Relaxed structures from a DFT study of an O vacancy in amorphous In-Ga-Zn oxide (In:Ga:Zn = 3:2:1)

They can include metastable forms and reference structures, such as a clean host or a free molecule. Learned potentials proposed many of the starting structures, and made any amorphous part.

A periodic cell (Ga24In36O101Zn12, charge +2), relaxed in r2SCAN:
173
Lattice="13.0718 0 0 0 13.0718 0 0 0 13.0718" pbc="T T T"
In 1.286 6.393 -0.001
In 2.448 0.193 0.211
O 8.959 1.573 0.334
O 10.977 3.948 0.277
O 9.512 6.692 0.295
O 3.408 2.356 0.415
Ga 5.985 8.857 0.439
O 4.607 13.019 0.424
In 12.545 2.693 0.464
Ga 11.104 5.765 0.49
Zn 9.75 8.576 0.59
Zn 9.167 3.47 0.75
O 7.84 9.192 0.654
O 6.555 6.2 0.843
O 11.679 0.936 1.246
Ga 4.941 1.602 1.236
Ga 2.326 3.645 1.263
O 3.077 5.424 1.253
Ga 0.793 9.184 1.278
Ga 5.588 11.757 1.396
O 7.324 12.295 1.44
O 12.62 10.536 1.671
O 0.84 7.423 1.765
O 1.95 0.179 2.208
O 0.577 3.206 2.202
O 11.5 5.906 2.267
O 5.654 8.831 2.262
O 8.601 4.001 2.522
O 9.835 9.023 2.544
O 4.295 11.232 2.515
In 7.176 5.493 2.711
O 1.996 9.785 2.655
O 5.179 1.196 2.993
O 3.002 3.39 3.025
In 7.666 9.09 3.029
Ga 11.423 0.666 3.056
Ga 4.013 9.326 3.106
O 10.278 12.319 3.095
Zn 8.306 12.702 3.111
In 11.181 10.401 3.287
In 1.136 11.648 3.262
In 12.585 4.59 3.498
In 3.395 5.565 3.464
O 8.308 7.014 3.456
O 11.036 2.423 3.629
O 3.288 7.634 3.552
In 1.466 1.86 3.704
O 5.478 4.866 3.711
In 10.5 7.16 3.668
Ga 9.249 2.892 3.809
O 8.129 1.423 3.938
In 1.159 7.825 3.867
O 7.601 11.066 3.891
O 12.996 0.449 4.034
O 12.178 8.499 4.069
O 1.275 5.711 4.153
In 4.25 12.396 4.213
In 4.535 2.723 4.34
O 12.648 11.103 4.613
O 4.389 10.048 4.774
O 3.112 1.219 4.863
O 11.266 5.472 4.858
O 0.297 3.221 5.095
O 2.319 11.68 5.117
O 7.279 8.843 5.16
O 3.544 4.527 5.472
Zn 8.049 7.163 5.606
Ga 7.864 10.584 5.645
O 9.465 3.121 5.677
O 9.917 7.556 5.827
In 7.561 1.698 5.909
In 11.519 2.416 5.858
Zn 12.639 9.534 5.863
Zn 2.771 9.854 5.864
Ga 12.716 12.552 5.918
In 5.538 5.229 5.953
O 7.574 5.393 6.039
O 1.347 8.566 5.956
Zn 5.51 9.082 5.992
O 11.075 0.371 6.148
O 5.694 2.864 6.102
In 1.507 4.746 6.058
O 5.035 7.225 6.223
O 9.62 10.476 6.186
O 4.899 12.736 6.201
Ga 11.357 6.418 6.444
O 7.835 12.696 6.36
In 2.795 0.021 6.682
O 0.807 0.692 6.757
O 13.046 5.709 7.12
O 11.955 8.187 7.191
O 6.675 10.445 7.249
O 12.63 11.119 7.157
In 8.788 4.373 7.337
Ga 6.246 12.245 7.319
In 9.798 12.249 7.28
O 3.881 9.287 7.462
In 9.985 8.869 7.609
O 8.044 2.458 7.781
O 10.416 5.561 7.84
Ga 4.211 7.331 7.845
O 11.962 2.692 7.938
In 4.195 3.283 7.932
O 2.122 3.935 7.892
In 0.735 7.637 7.925
O 4.933 5.29 8.091
O 3.162 1.484 8.163
In 0.955 2.181 8.266
O 8.122 8.114 8.291
O 2.55 6.771 8.356
O 2.883 11.964 8.596
O 10.353 10.642 8.836
O 6.522 0.03 8.909
Ga 3.693 10.346 8.935
Ga 12.176 11.107 8.923
O 9.349 0.241 9.004
In 11.958 4.767 9.02
Ga 7.002 1.8 9.12
O 8.078 5.001 9.325
In 6.753 9.293 9.289
O 5.645 2.984 9.408
O 5.211 7.691 9.432
In 10.839 1.545 9.52
O 12.211 12.863 9.533
Zn 8.9 6.858 9.64
Ga 3.019 0.372 9.736
O 0.105 6.545 9.711
In 1.995 5.31 9.785
In 6.124 5.73 9.796
O 10.443 7.957 9.811
O 5.274 10.688 9.844
O 12.977 9.755 9.898
O 10.43 3.558 9.977
O 0.413 3.729 10.03
Zn 8.062 12.272 9.97
O 1.354 1.16 10.115
O 2.716 9.334 10.093
O 3.001 3.55 10.586
Ga 8.77 3.839 10.643
Zn 9.85 9.692 10.571
O 7.963 2.148 10.695
O 8.061 10.417 10.669
O 4.41 0.864 10.801
Zn 3.756 7.998 10.905
O 7.468 7.017 11.04
In 12.207 8.004 11.018
Ga 13.011 0.3 11.172
In 1.425 10.438 11.25
Ga 1.471 2.894 11.341
In 4.798 2.863 11.381
O 5.427 4.854 11.529
O 2.737 6.382 11.532
In 5.059 12.052 11.46
O 11.438 1.301 11.615
O 2.825 12.016 11.582
O 7.146 12.775 11.687
O 10.882 9.304 12.245
O 0.142 11.852 12.173
O 8.358 4.41 12.305
Ga 7.493 1.384 12.355
O 12.359 6.465 12.435
O 0.915 1.49 12.507
O 0.955 8.867 12.539
Ga 7.897 6.172 12.602
O 4.739 7.977 12.571
In 8.02 11.15 12.833
O 10 11.88 12.777
O 1.149 4.108 12.857
O 5.741 10.641 12.938
Ga 10.426 0.552 13.019
In 4.581 5.97 12.99
Zn 11.714 10.919 12.997
O 6.095 2.331 13.053

A periodic cell (Ga24In36O101Zn12, charge +2), relaxed in HSE06:
173
Lattice="13.0718 0 0 0 13.0718 0 0 0 13.0718" pbc="T T T"
In 1.292 6.42 0.003
In 2.444 0.211 0.229
O 8.95 1.577 0.286
O 11.001 3.952 0.283
O 9.523 6.68 0.284
O 3.377 2.345 0.44
Ga 5.981 8.882 0.448
O 4.607 13.033 0.447
In 12.553 2.693 0.486
Ga 11.123 5.769 0.481
Zn 9.737 8.568 0.577
Zn 9.186 3.462 0.742
O 7.835 9.212 0.655
O 6.571 6.129 0.849
O 11.651 0.956 1.24
Ga 4.932 1.622 1.229
O 3.106 5.42 1.25
Ga 2.325 3.659 1.271
Ga 0.817 9.188 1.299
Ga 5.594 11.778 1.405
O 7.332 12.283 1.453
O 12.628 10.526 1.669
O 0.863 7.426 1.776
O 1.932 0.168 2.213
O 0.574 3.206 2.215
O 11.517 5.909 2.257
O 5.661 8.835 2.268
O 8.6 3.977 2.526
O 9.848 9.012 2.545
O 4.334 11.243 2.552
In 7.189 5.472 2.721
O 2.01 9.797 2.671
Ga 11.431 0.65 3.049
O 5.171 1.24 2.986
O 2.988 3.413 3.039
In 7.678 9.078 3.027
Ga 4.021 9.323 3.119
O 10.302 12.297 3.093
Zn 8.327 12.678 3.125
In 11.204 10.388 3.268
In 1.142 11.644 3.283
O 8.323 7.001 3.441
In 12.6 4.61 3.497
In 3.404 5.568 3.461
O 3.288 7.626 3.542
O 11.026 2.385 3.647
In 1.454 1.855 3.698
O 5.481 4.896 3.725
In 10.519 7.167 3.654
Ga 9.251 2.873 3.815
In 1.17 7.813 3.872
O 7.648 11.03 3.901
O 12.998 0.443 4.033
O 8.13 1.412 3.951
O 12.194 8.498 4.059
O 1.288 5.706 4.157
In 4.231 12.416 4.214
In 4.519 2.733 4.339
O 12.648 11.101 4.614
O 3.101 1.222 4.846
O 11.278 5.5 4.832
O 4.374 10.03 4.785
O 0.281 3.217 5.085
O 2.325 11.684 5.125
O 7.27 8.818 5.151
O 3.546 4.524 5.485
Zn 8.076 7.147 5.577
O 9.478 3.122 5.679
Ga 7.865 10.543 5.652
O 9.928 7.561 5.833
In 7.545 1.704 5.9
In 11.515 2.389 5.854
O 1.353 8.543 5.949
Zn 12.653 9.523 5.864
Zn 2.771 9.849 5.884
Ga 12.724 12.534 5.937
In 1.504 4.713 6.04
In 5.532 5.25 5.953
O 7.561 5.396 6.048
Zn 5.503 9.066 5.987
O 5.685 2.868 6.08
O 11.09 0.35 6.183
O 5.002 7.224 6.245
O 9.599 10.47 6.231
O 4.89 12.744 6.181
Ga 11.352 6.41 6.434
O 7.832 12.717 6.356
In 2.795 0.03 6.672
O 0.816 0.688 6.758
O 13.051 5.691 7.087
O 11.961 8.17 7.193
O 6.659 10.454 7.227
O 12.687 11.098 7.167
In 8.778 4.373 7.328
In 9.777 12.249 7.285
Ga 6.244 12.254 7.288
O 3.865 9.295 7.492
In 9.999 8.865 7.626
O 8.011 2.475 7.758
O 10.431 5.518 7.811
O 11.977 2.672 7.93
In 4.184 3.314 7.891
O 2.11 3.935 7.886
Ga 4.202 7.348 7.872
In 0.734 7.577 7.885
O 3.165 1.51 8.127
O 4.946 5.295 8.094
In 0.958 2.179 8.263
O 8.124 8.163 8.317
O 2.549 6.783 8.403
O 2.912 11.993 8.598
O 10.385 10.645 8.828
O 6.513 0.042 8.875
Ga 12.202 11.101 8.924
O 9.349 0.237 9.003
In 11.954 4.736 9
Ga 3.693 10.367 8.956
Ga 6.972 1.81 9.09
O 8.072 5.007 9.315
In 6.745 9.329 9.286
O 5.593 2.958 9.378
O 5.223 7.705 9.44
In 10.85 1.522 9.505
O 12.23 12.865 9.514
Ga 3.037 0.424 9.69
O 0.079 6.526 9.684
Zn 8.87 6.886 9.657
In 1.977 5.315 9.806
In 6.125 5.747 9.798
O 10.435 7.962 9.8
O 10.418 3.529 9.943
O 12.976 9.765 9.944
O 5.279 10.712 9.853
O 0.41 3.739 10.032
Zn 8.025 12.298 9.973
O 1.364 1.168 10.106
O 2.744 9.379 10.143
O 2.979 3.564 10.611
Ga 8.766 3.829 10.613
Zn 9.857 9.717 10.561
O 7.916 2.161 10.668
O 8.062 10.435 10.667
O 4.379 0.858 10.819
Zn 3.755 8.006 10.929
In 12.19 7.996 10.986
O 7.464 6.986 11.06
Ga 13.013 0.299 11.16
In 4.786 2.868 11.347
In 1.426 10.437 11.293
Ga 1.453 2.907 11.354
O 5.402 4.857 11.504
O 2.723 6.391 11.541
In 5.018 12.049 11.488
O 11.428 1.279 11.588
O 2.825 11.983 11.682
O 7.116 12.783 11.695
O 10.88 9.296 12.232
O 0.122 11.855 12.155
Ga 7.47 1.401 12.331
O 8.386 4.393 12.283
O 12.373 6.497 12.434
O 0.899 1.497 12.5
Ga 7.908 6.138 12.611
O 4.775 7.956 12.581
O 1.002 8.871 12.576
In 8.011 11.169 12.834
O 9.989 11.88 12.789
O 1.14 4.118 12.878
Ga 10.419 0.554 12.998
O 6.064 2.339 13.021
In 4.604 5.959 12.994
O 5.733 10.656 12.953
Zn 11.71 10.91 12.989

A periodic cell (Ga24In36O101Zn12, charge +2), relaxed in r2SCAN:
173
Lattice="13.0718 0 0 0 13.0718 0 0 0 13.0718" pbc="T T T"
Zn 11.796 10.853 0
O 8.997 1.477 0.258
O 3.524 2.644 0.341
O 10.975 3.849 0.323
O 2.327 10.467 0.325
In 2.284 12.548 0.321
Ga 11.109 5.678 0.405
O 9.505 6.621 0.367
O 4.438 12.99 0.363
Ga 5.926 8.892 0.468
In 12.592 2.671 0.578
Zn 9.684 8.533 0.576
O 7.805 9.182 0.671
Zn 9.164 3.355 0.766
O 6.516 6.181 0.959
O 11.688 0.863 1.128
Ga 4.797 1.578 1.185
Ga 1.141 9.366 1.206
Ga 2.393 3.737 1.324
O 3.122 5.494 1.355
Ga 5.499 11.787 1.358
O 7.256 12.287 1.434
O 1.09 7.596 1.711
O 12.738 10.543 1.715
O 11.727 5.975 2.109
O 1.958 0.163 2.228
O 0.646 3.17 2.241
O 5.673 8.865 2.3
O 8.616 3.984 2.502
O 9.864 9.001 2.517
O 4.292 11.249 2.559
In 7.206 5.462 2.788
O 5.143 1.151 2.925
O 10.311 12.257 2.938
Ga 11.413 0.642 2.992
O 2.023 9.762 3.01
O 3.049 3.374 3.064
In 7.69 9.088 3.052
Zn 8.323 12.665 3.063
Ga 4.043 9.355 3.192
In 11.248 10.389 3.237
In 12.636 4.584 3.437
In 1.172 11.653 3.387
O 11.052 2.415 3.506
In 3.492 5.577 3.517
O 8.396 6.983 3.504
In 10.569 7.117 3.483
O 3.416 7.633 3.685
In 1.504 1.848 3.75
Ga 9.267 2.845 3.755
O 5.534 4.844 3.789
In 1.256 7.837 3.819
O 13.006 0.413 3.942
O 8.181 1.357 3.878
O 7.708 11.039 3.918
O 12.165 8.458 4.029
O 1.318 5.707 4.058
In 4.32 12.434 4.237
In 4.636 2.709 4.328
O 11.075 5.329 4.616
O 4.537 10.088 4.832
O 12.609 11.112 4.786
O 3.172 1.255 4.874
O 0.229 3.295 5.117
O 7.444 8.823 5.216
O 2.404 11.725 5.167
O 3.572 4.528 5.511
O 9.404 3.103 5.625
Zn 8.192 7.118 5.598
Zn 12.603 9.412 5.696
Ga 7.96 10.609 5.688
O 10.931 0.439 5.774
In 7.683 1.641 5.891
In 11.45 2.468 5.851
O 1.38 8.673 5.887
Zn 2.867 9.902 5.852
Ga 12.635 12.711 5.868
O 5.936 2.856 5.962
In 1.537 4.817 6.016
Zn 5.619 9.019 5.987
In 5.586 5.109 6.067
O 10.121 7.415 6.065
O 7.628 5.423 6.161
O 4.973 12.832 6.205
Ga 11.314 6.007 6.301
O 5.211 7.166 6.303
O 9.69 10.425 6.289
O 7.931 12.646 6.386
O 0.816 0.818 6.564
In 2.819 0.115 6.682
O 0.023 6.139 6.66
In 10.005 12.279 7.24
O 6.712 10.434 7.268
Ga 6.29 12.242 7.298
In 8.782 4.312 7.407
O 12.178 8.971 7.524
O 3.911 9.255 7.457
In 9.943 8.774 7.65
O 12.145 11.916 7.552
O 10.716 4.985 7.699
Ga 4.248 7.342 7.834
In 0.814 7.73 7.769
O 8.203 2.341 7.878
O 1.872 3.985 7.898
O 11.77 2.305 7.953
O 2.966 1.53 8.242
In 0.762 2.182 8.242
O 4.865 5.23 8.159
O 2.568 6.713 8.155
In 3.911 3.354 8.336
O 8.157 8.099 8.487
O 2.91 11.952 8.458
Ga 12.155 10.505 8.65
O 6.558 0.047 8.883
Ga 3.656 10.343 8.911
O 10.332 10.344 9.023
Ga 6.933 1.831 9.113
O 9.562 13.062 9.1
In 6.73 9.34 9.3
O 8.026 5.008 9.355
O 5.221 7.675 9.448
In 10.483 1.756 9.504
O 5.642 3.032 9.486
In 11.688 5.217 9.625
O 0.213 6.724 9.579
In 1.908 5.435 9.712
Ga 2.821 0.268 9.764
O 0.976 0.775 9.819
O 10.665 7.115 9.838
O 5.229 10.696 9.838
In 6.064 5.705 9.853
Zn 8.812 6.939 9.925
Zn 8.031 12.275 9.943
O 2.672 9.273 10.026
O 0.269 3.888 10.097
O 12.916 9.892 10.14
O 10.361 3.685 10.244
O 2.918 3.563 10.465
O 4.338 0.912 10.659
O 8.027 2.104 10.656
Ga 8.622 3.888 10.725
O 8.01 10.432 10.712
Zn 3.76 8 10.912
Zn 9.928 10.165 10.852
In 12.204 8.032 11.046
O 7.383 6.951 11.194
Ga 0.004 0.397 11.31
O 11.334 1.003 11.334
O 2.753 12.088 11.282
Ga 1.377 3.213 11.428
In 1.507 10.314 11.398
In 4.997 12.128 11.397
In 4.683 2.827 11.479
O 2.713 6.375 11.504
O 5.353 4.817 11.574
O 7.098 12.771 11.653
O 12.288 6.212 12.186
Ga 7.484 1.354 12.333
O 10.848 9.255 12.267
O 0.175 11.931 12.258
O 0.899 1.673 12.374
O 8.247 4.345 12.42
O 0.682 8.615 12.422
O 4.75 7.953 12.57
O 9.992 11.749 12.646
Ga 7.845 6.114 12.746
In 7.919 11.148 12.843
Ga 10.437 0.441 12.898
O 5.693 10.662 12.912
O 6.078 2.22 13.044
O 1.152 4.256 12.979
In 4.558 5.961 13.041
In 1.199 6.513 13.023

A periodic cell (Ga24In36O101Zn12, charge +2), relaxed in HSE06:
173
Lattice="13.0718 0 0 0 13.0718 0 0 0 13.0718" pbc="T T T"
In 4.604 5.963 0.002
O 8.995 1.489 0.216
O 3.518 2.639 0.349
O 10.987 3.86 0.323
O 2.34 10.437 0.319
In 2.317 12.493 0.344
Ga 11.127 5.685 0.408
O 9.517 6.614 0.366
O 4.445 12.982 0.374
Ga 5.938 8.913 0.469
In 12.584 2.68 0.62
Zn 9.677 8.529 0.565
O 7.811 9.205 0.659
Zn 9.172 3.358 0.757
O 6.552 6.137 0.966
O 11.667 0.876 1.127
Ga 4.794 1.576 1.179
Ga 1.136 9.366 1.204
Ga 2.412 3.753 1.331
O 3.188 5.482 1.381
Ga 5.518 11.791 1.363
O 7.27 12.28 1.434
O 1.112 7.598 1.707
O 12.734 10.529 1.7
O 11.731 5.968 2.117
O 1.951 0.128 2.223
O 0.639 3.178 2.261
O 5.693 8.87 2.3
O 8.607 3.959 2.506
O 9.869 8.99 2.517
O 4.329 11.251 2.579
In 7.216 5.442 2.799
O 5.125 1.163 2.922
Ga 11.424 0.628 2.993
O 2.025 9.769 3.006
O 10.336 12.238 2.952
O 3.033 3.371 3.074
In 7.703 9.076 3.056
Zn 8.343 12.644 3.068
Ga 4.059 9.353 3.195
In 11.264 10.373 3.213
In 1.184 11.646 3.409
O 11.047 2.388 3.512
In 12.66 4.609 3.451
In 3.505 5.587 3.531
O 8.408 6.968 3.497
In 10.579 7.115 3.465
In 1.502 1.842 3.738
O 3.417 7.636 3.667
Ga 9.271 2.825 3.754
O 5.537 4.866 3.796
In 1.272 7.841 3.808
O 13.02 0.41 3.938
O 8.189 1.341 3.884
O 7.724 11.014 3.913
O 12.166 8.458 4.016
O 1.326 5.718 4.07
In 4.305 12.452 4.229
In 4.616 2.713 4.319
O 11.09 5.352 4.61
O 4.535 10.063 4.837
O 12.616 11.11 4.774
O 3.16 1.253 4.866
O 0.221 3.293 5.12
O 7.446 8.809 5.213
O 2.421 11.723 5.17
O 3.561 4.545 5.503
O 9.415 3.099 5.621
Zn 8.206 7.099 5.582
Zn 12.613 9.407 5.683
Ga 7.943 10.6 5.684
O 10.952 0.442 5.781
In 11.449 2.463 5.842
In 7.664 1.649 5.872
O 5.936 2.861 5.905
O 1.38 8.66 5.876
Zn 2.875 9.89 5.86
Ga 12.64 12.697 5.872
In 1.534 4.798 6.016
Zn 5.618 8.986 5.976
In 5.572 5.099 6.081
O 10.119 7.414 6.089
O 7.608 5.424 6.179
O 4.97 12.827 6.186
Ga 11.308 6.005 6.302
O 5.188 7.149 6.324
O 9.666 10.444 6.296
O 7.923 12.661 6.37
O 0.836 0.777 6.569
In 2.841 0.111 6.684
O 0.019 6.116 6.654
In 10 12.293 7.217
O 6.706 10.443 7.254
Ga 6.292 12.251 7.279
In 8.769 4.308 7.398
O 12.179 8.967 7.513
O 3.898 9.252 7.48
O 12.129 11.898 7.541
In 9.929 8.805 7.623
O 10.695 4.989 7.695
In 0.8 7.708 7.74
O 8.13 2.367 7.839
O 11.802 2.3 7.941
O 1.844 3.971 7.901
Ga 4.237 7.344 7.856
O 2.971 1.531 8.239
In 0.784 2.144 8.211
O 4.857 5.216 8.172
O 2.555 6.721 8.181
In 3.862 3.377 8.4
O 8.172 8.14 8.506
O 2.925 11.961 8.467
Ga 12.154 10.491 8.645
O 6.549 0.058 8.861
Ga 3.661 10.349 8.926
O 10.341 10.324 9.021
O 9.553 0.019 9.058
Ga 6.899 1.844 9.096
O 8.007 4.995 9.347
In 6.727 9.357 9.296
In 10.538 1.733 9.493
O 5.601 3.022 9.501
O 5.233 7.672 9.453
In 11.667 5.218 9.614
O 0.183 6.754 9.555
In 1.87 5.475 9.735
Ga 2.822 0.27 9.773
O 0.985 0.794 9.831
O 5.238 10.706 9.84
In 6.054 5.697 9.866
Zn 8.792 6.928 9.902
O 10.651 7.058 9.924
Zn 8.024 12.306 9.932
O 0.259 3.977 10.134
O 2.703 9.297 10.069
O 12.921 9.892 10.136
O 10.352 3.654 10.201
O 2.891 3.583 10.481
O 7.992 2.105 10.633
O 4.326 0.912 10.677
Ga 8.622 3.868 10.698
O 8.004 10.457 10.702
Zn 9.907 10.146 10.839
Zn 3.777 7.999 10.935
In 12.203 8.032 11.048
O 7.381 6.92 11.198
Ga 0.023 0.413 11.328
O 11.334 0.957 11.31
O 2.755 12.089 11.298
In 1.501 10.316 11.399
In 4.997 12.133 11.398
In 4.656 2.831 11.49
Ga 1.347 3.273 11.452
O 2.69 6.398 11.507
O 5.314 4.821 11.573
O 7.09 12.777 11.653
O 12.313 6.243 12.22
Ga 7.473 1.368 12.312
O 10.84 9.257 12.252
O 0.195 11.944 12.265
O 0.842 1.74 12.366
O 8.268 4.334 12.393
O 0.661 8.639 12.428
O 4.782 7.94 12.589
Ga 7.867 6.094 12.741
O 9.989 11.754 12.658
In 7.923 11.164 12.835
Ga 10.433 0.444 12.886
O 5.696 10.674 12.914
O 6.063 2.216 13.031
O 1.171 4.293 13.019
In 1.204 6.537 13.021
Zn 11.803 10.851 13.048

A periodic cell (Ga24In36O101Zn12, charge +2), relaxed in r2SCAN:
173
Lattice="13.0718 0 0 0 13.0718 0 0 0 13.0718" pbc="T T T"
O 6.172 2.231 0.002
In 4.553 5.955 0.003
O 9.008 1.492 0.325
O 10.998 3.808 0.327
O 9.52 6.594 0.307
O 2.176 10.69 0.322
In 2.342 12.778 0.277
O 3.604 2.644 0.354
In 12.641 2.598 0.419
Ga 11.11 5.626 0.411
O 4.501 13.01 0.373
Zn 9.675 8.498 0.545
Ga 5.934 8.882 0.482
O 7.799 9.16 0.616
Zn 9.165 3.385 0.769
O 6.543 6.152 0.902
O 11.743 0.863 1.214
Ga 4.889 1.589 1.191
Ga 2.339 3.696 1.237
Ga 1.087 9.459 1.165
O 2.959 5.52 1.269
Ga 5.52 11.765 1.362
O 7.272 12.264 1.455
O 12.698 10.635 1.619
O 0.989 7.696 1.708
O 0.595 3.225 2.186
O 11.648 5.904 2.153
O 2.027 0.23 2.283
O 5.644 8.86 2.316
O 9.849 9.081 2.435
O 8.599 3.994 2.522
O 4.301 11.251 2.558
In 7.212 5.521 2.793
O 5.149 1.175 2.944
Ga 11.436 0.688 3.029
O 3.019 3.443 3.012
O 1.987 9.8 2.981
O 10.301 12.333 3.046
In 7.677 9.043 3.09
In 11.238 10.437 3.148
Zn 8.325 12.648 3.083
Ga 3.99 9.368 3.184
O 8.419 7.054 3.342
In 1.17 11.709 3.314
In 10.529 7.188 3.364
In 12.582 4.606 3.485
In 3.38 5.62 3.474
O 11.045 2.456 3.583
In 1.492 1.908 3.686
O 5.483 4.933 3.727
O 3.313 7.665 3.708
Ga 9.242 2.862 3.784
In 1.131 7.932 3.839
O 8.186 1.355 3.915
O 7.748 10.992 3.929
O 12.999 0.51 4.034
O 12.074 8.53 4.041
O 1.211 5.801 4.144
In 4.243 12.496 4.188
In 4.592 2.76 4.274
O 12.631 11.142 4.591
O 11.131 5.687 4.77
O 4.368 10.108 4.839
O 3.135 1.315 4.874
O 0.254 3.318 5.089
O 2.332 11.765 5.163
O 7.339 8.811 5.256
O 3.543 4.64 5.449
O 9.472 3.135 5.644
Ga 7.91 10.568 5.712
In 11.514 2.421 5.827
Zn 12.461 9.582 5.823
In 7.608 1.606 5.886
O 5.904 2.907 5.871
Zn 2.699 9.918 5.878
Ga 12.699 12.602 5.867
In 5.551 5.107 6.01
Zn 5.46 9.162 6.028
O 11.039 0.406 6.052
In 1.547 4.825 6.056
O 1.191 8.709 6.051
O 7.59 5.517 6.16
O 4.992 12.828 6.154
Ga 11.494 6.298 6.422
O 5.341 7.231 6.45
O 9.603 10.316 6.395
O 7.917 12.589 6.373
Zn 7.46 7.368 6.492
In 2.854 0.11 6.668
O 0.807 0.698 6.721
O 11.647 8.092 6.958
O 0.035 5.779 7.117
O 12.269 11.201 7.12
In 8.775 4.324 7.319
O 6.641 10.421 7.3
Ga 6.273 12.243 7.308
In 9.977 12.179 7.292
O 3.847 9.242 7.458
O 10.418 5.543 7.745
O 8.036 2.416 7.766
O 11.928 2.721 7.914
O 2.005 3.947 7.892
Ga 4.184 7.319 7.902
In 0.655 7.869 8.016
In 10.045 8.933 7.956
O 4.86 5.274 8.141
O 3.155 1.499 8.195
In 0.899 2.159 8.236
O 2.475 6.803 8.319
O 8.11 8.046 8.26
In 3.987 3.365 8.403
O 2.912 11.97 8.475
O 6.55 0.04 8.888
Ga 3.669 10.358 8.91
O 9.406 0.185 8.965
In 11.934 4.748 9.03
Ga 12.283 11.124 8.98
Ga 6.974 1.815 9.127
O 10.448 10.672 9.089
O 8.1 4.979 9.333
In 6.701 9.288 9.317
O 12.321 12.954 9.366
In 10.839 1.531 9.511
O 5.742 3.109 9.516
O 5.238 7.654 9.471
O 0.033 9.516 9.479
O 13.067 6.557 9.643
Zn 8.873 6.8 9.736
Ga 3.022 0.317 9.759
In 1.869 5.383 9.805
In 6.11 5.64 9.843
O 5.248 10.706 9.822
O 10.377 7.945 9.877
Zn 8.089 12.259 9.933
O 10.436 3.548 9.984
O 1.371 1.232 10.091
O 0.404 3.747 10.064
O 2.77 9.289 10.082
O 3.052 3.567 10.472
O 8.025 10.375 10.621
O 4.519 0.93 10.688
O 8.033 2.078 10.67
Ga 8.772 3.795 10.651
Zn 9.845 9.761 10.748
Zn 3.79 7.958 10.932
In 12.214 7.97 11.043
Ga 13.067 0.263 11.095
O 7.454 6.942 11.085
O 2.82 12.128 11.246
Ga 1.538 2.815 11.296
In 1.565 10.331 11.352
In 5.063 12.101 11.411
In 4.803 2.862 11.51
O 2.703 6.372 11.526
O 11.485 1.236 11.582
O 5.412 4.861 11.615
O 12.984 11.599 11.667
O 7.179 12.723 11.662
Ga 7.547 1.323 12.336
O 8.359 4.34 12.32
O 12.354 6.284 12.343
O 0.727 8.66 12.337
O 10.878 9.228 12.28
O 1.017 1.269 12.519
O 4.71 7.956 12.629
Ga 7.861 6.088 12.658
O 1.18 3.96 12.789
O 9.997 11.814 12.751
O 5.708 10.652 12.914
In 7.988 11.13 12.862
Ga 10.477 0.484 12.994
Zn 11.743 10.856 12.978
In 1.24 6.558 13.062
